Relaxed surfaces of CsTaAs2 (I-42d)

Miller indices refer to the conventional cell with roughly a = 7.7 Å, c = 10.2 Å. A slab's termination, or an adsorbate's site, needn't be the most stable one. Unless it was free, the lattice is the bulk crystal's, which may come from another functional.

A (101) slab (12 As, 6 Cs and 6 Ta atoms), relaxed in r2SCAN with the first 11 atoms held:
24
Lattice="7.5576 0 0 3.7886 6.5393 0 0 0 34.1131" pbc="T T F"
Cs 7.538 4.344 13.587
As 3.388 2.799 14.358
Cs 11.317 6.522 15.129
Ta 3.749 2.161 16.671
As 7.167 6.309 16.843
As 6.005 2.615 17.442
As 2.226 3.461 18.041
Ta 7.528 4.339 18.213
Cs 11.307 6.517 19.755
As 7.157 4.971 20.526
Cs 3.739 2.155 21.297
As 7.579 0.267 8.358
Cs 6.658 4.128 8.907
As 2.601 4.03 10.575
Ta 10.981 6.361 10.621
As 5.41 1.359 11.266
As 1.738 0.286 11.836
Ta 3.274 2.166 11.989
Ta 8.328 4.072 22.64
Ta 5.412 5.736 22.63
As 0.963 1.59 22.928
As 3.074 4.957 22.996
As 6.892 4.954 24.455
Cs 5.498 1.344 24.902

A (101) slab (12 As, 6 Cs and 6 Ta atoms), relaxed in r2SCAN with the first 11 atoms held:
24
Lattice="7.5576 0 0 3.7886 6.5393 0 0 0 34.1131" pbc="T T F"
Cs 7.538 4.344 13.587
As 3.388 2.799 14.358
Cs 11.317 6.522 15.129
Ta 3.749 2.161 16.671
As 7.167 6.309 16.843
As 6.005 2.615 17.442
As 2.226 3.461 18.041
Ta 7.528 4.339 18.213
Cs 11.307 6.517 19.755
As 7.157 4.971 20.526
Cs 3.739 2.155 21.297
As 7.623 0.292 8.361
Cs 6.674 4.16 8.92
As 2.601 4.075 10.61
Ta 10.998 6.4 10.625
As 5.464 1.432 11.297
As 1.771 0.301 11.815
Ta 3.297 2.189 11.985
Ta 8.321 4.076 22.645
Ta 5.406 5.741 22.638
As 0.964 1.596 22.939
As 3.07 4.959 23.001
As 6.886 4.957 24.457
Cs 5.482 1.357 24.909

A (114) slab (20 As, 10 Cs and 10 Ta atoms), relaxed in r2SCAN with the first 16 atoms held:
40
Lattice="10.6741 0 0 5.337 11.9402 0 0 0 27.9732" pbc="T T F"
As 8.822 8.238 11.778
As 0.816 1.341 12.242
Cs 5.337 9.567 12.608
Ta 10.674 9.567 12.608
As 9.858 11.823 12.974
As 7.19 4.926 13.438
Ta 2.669 1.211 13.804
Cs 8.006 1.211 13.804
As 3.485 3.467 14.169
As 11.49 8.511 14.634
Ta 5.337 4.796 15
Cs 10.674 4.796 15
As 4.521 7.052 15.365
As 1.853 0.155 15.83
Cs 8.006 8.381 16.196
Ta 13.343 8.381 16.196
As 1.796 2.73 8.857
Ta 13.993 9.924 9.119
As 9.46 0.213 9.183
As 5.148 8.398 9.164
Cs 7.816 10.994 9.323
Ta 10.589 2.224 10.149
As 5.706 6.279 10.072
Cs 5.366 2.653 10.394
As 9.193 4.266 10.431
As 12.388 9.662 10.848
Cs 12.7 5.894 10.995
Ta 7.822 6.042 11.345
As 6.724 3.881 16.804
Cs 10.73 11.539 16.943
As 14.339 10.498 16.979
Ta 0.192 0.132 17.64
As 12.121 6.895 17.799
Cs 3.34 3.058 18.075
As 10.538 2.598 18.573
Ta 8.432 3.968 18.57
Ta 10.667 5.131 18.869
As 6.833 11.017 19.238
Cs 5.134 7.793 19.399
As 8.738 5.701 20.293

A (114) slab (20 As, 10 Cs and 10 Ta atoms), relaxed in r2SCAN with the first 16 atoms held:
40
Lattice="10.6741 0 0 5.337 11.9402 0 0 0 27.9732" pbc="T T F"
As 8.822 8.238 11.778
As 0.816 1.341 12.242
Cs 5.337 9.567 12.608
Ta 10.674 9.567 12.608
As 9.858 11.823 12.974
As 7.19 4.926 13.438
Ta 2.669 1.211 13.804
Cs 8.006 1.211 13.804
As 3.485 3.467 14.169
As 11.49 8.511 14.634
Ta 5.337 4.796 15
Cs 10.674 4.796 15
As 4.521 7.052 15.365
As 1.853 0.155 15.83
Cs 8.006 8.381 16.196
Ta 13.343 8.381 16.196
As 1.777 2.747 8.881
Ta 13.985 9.938 9.113
As 9.441 0.23 9.179
As 5.157 8.425 9.155
Cs 7.817 11.015 9.341
Ta 10.561 2.235 10.162
As 5.638 6.326 10.157
Cs 5.343 2.687 10.414
As 9.161 4.271 10.416
As 12.387 9.666 10.848
Cs 12.651 5.91 11.017
Ta 7.795 6.053 11.35
As 6.684 3.924 16.849
As 14.343 10.5 16.981
Cs 10.72 11.502 16.981
Ta 0.198 0.123 17.641
As 12.109 6.916 17.801
Cs 3.336 3.025 18.088
As 10.534 2.591 18.566
Ta 8.439 3.971 18.575
Ta 10.679 5.126 18.869
As 6.867 11.009 19.22
Cs 5.162 7.764 19.374
As 8.76 5.693 20.307
